Relaxed structures: C2/c BiO2(111) on Fd-3m Si(111)

1 cell of BiO2(111) on 4 of Si(111), with [1-10] along [1-21]; the film is strained by +2.9% and −2.2% in the plane and −0.2% along its normal. The learned potential PET-MAD placed the film on the substrate, for up to three pairs of terminations. DFT then relaxed up to 6 Å on each side of the interface, with the rest of the substrate held and the rest of the film rigid, and the same atoms of each slab alone.

The strained slab of C2/c BiO2(111) alone (24 Bi and 48 O atoms), relaxed in r2SCAN+rVV10:
72
Lattice="0 6.6516 0 -7.6806 0 0 0 0 32" pbc="T T F"
O -6.409 2.723 6.527
O -5.565 5.987 6.684
O -3.603 1.957 7.053
O -1.816 6.093 7.255
O -1.388 3.376 7.53
Bi -5.502 1.185 7.583
Bi -3.467 4.77 7.741
Bi -1.729 1.383 7.843
Bi -7.053 4.312 7.778
O -7.415 0.899 8.562
O -4.322 6.611 8.896
O -5.386 3.176 8.96
O -2.226 1.553 9.833
O -2.86 4.728 9.856
O -0.05 3.758 10.234
Bi -5.764 3.265 11.042
O -5.673 5.326 11.009
Bi -3.89 6.585 10.981
O -5.854 1.204 11.062
Bi -1.924 3.284 11.06
Bi -7.63 6.606 11.092
O -3.807 2.768 11.831
O -0.921 1.801 12.161
O -1.694 4.981 12.317
O -6.373 3.394 13.059
O -7.143 6.569 13.221
O -4.254 5.605 13.546
O -2.204 0.503 14.322
Bi -0.424 1.739 14.284
Bi -6.136 5.093 14.344
Bi -2.296 5.094 14.345
Bi -4.164 1.797 14.408
O -2.389 3.035 14.372
O -0.339 4.585 15.141
O -5.133 3.617 15.471
O -5.907 0.145 15.627
O -2.905 5.21 16.369
O -3.675 1.734 16.531
O -0.786 0.77 16.856
O -6.416 2.32 17.632
Bi -4.637 3.555 17.593
Bi -6.508 0.259 17.654
Bi -2.668 0.258 17.654
Bi -0.696 3.613 17.717
O -6.602 4.851 17.682
O -4.551 6.401 18.451
O -1.665 5.434 18.78
O -2.438 1.962 18.937
O -7.117 0.375 19.678
O -0.207 3.55 19.84
O -4.998 2.586 20.166
Bi -6.879 2.07 20.933
Bi -1.166 5.401 20.899
O -3.118 0.03 20.992
Bi -3.041 2.09 20.959
O -2.953 4.155 20.973
Bi -4.904 5.421 21.025
O -1.069 1.619 21.796
O -5.955 0.63 22.157
O -6.539 3.809 22.163
O -3.444 2.169 23.045
O -4.488 5.411 23.121
O -1.357 4.464 23.396
Bi -1.702 1.048 24.216
Bi -7.034 4.007 24.152
Bi -5.318 0.642 24.251
Bi -3.269 4.186 24.388
O -7.377 2.011 24.496
O -6.981 5.945 24.765
O -5.165 3.426 24.968
O -3.154 6.037 25.288
O -2.362 2.654 25.453
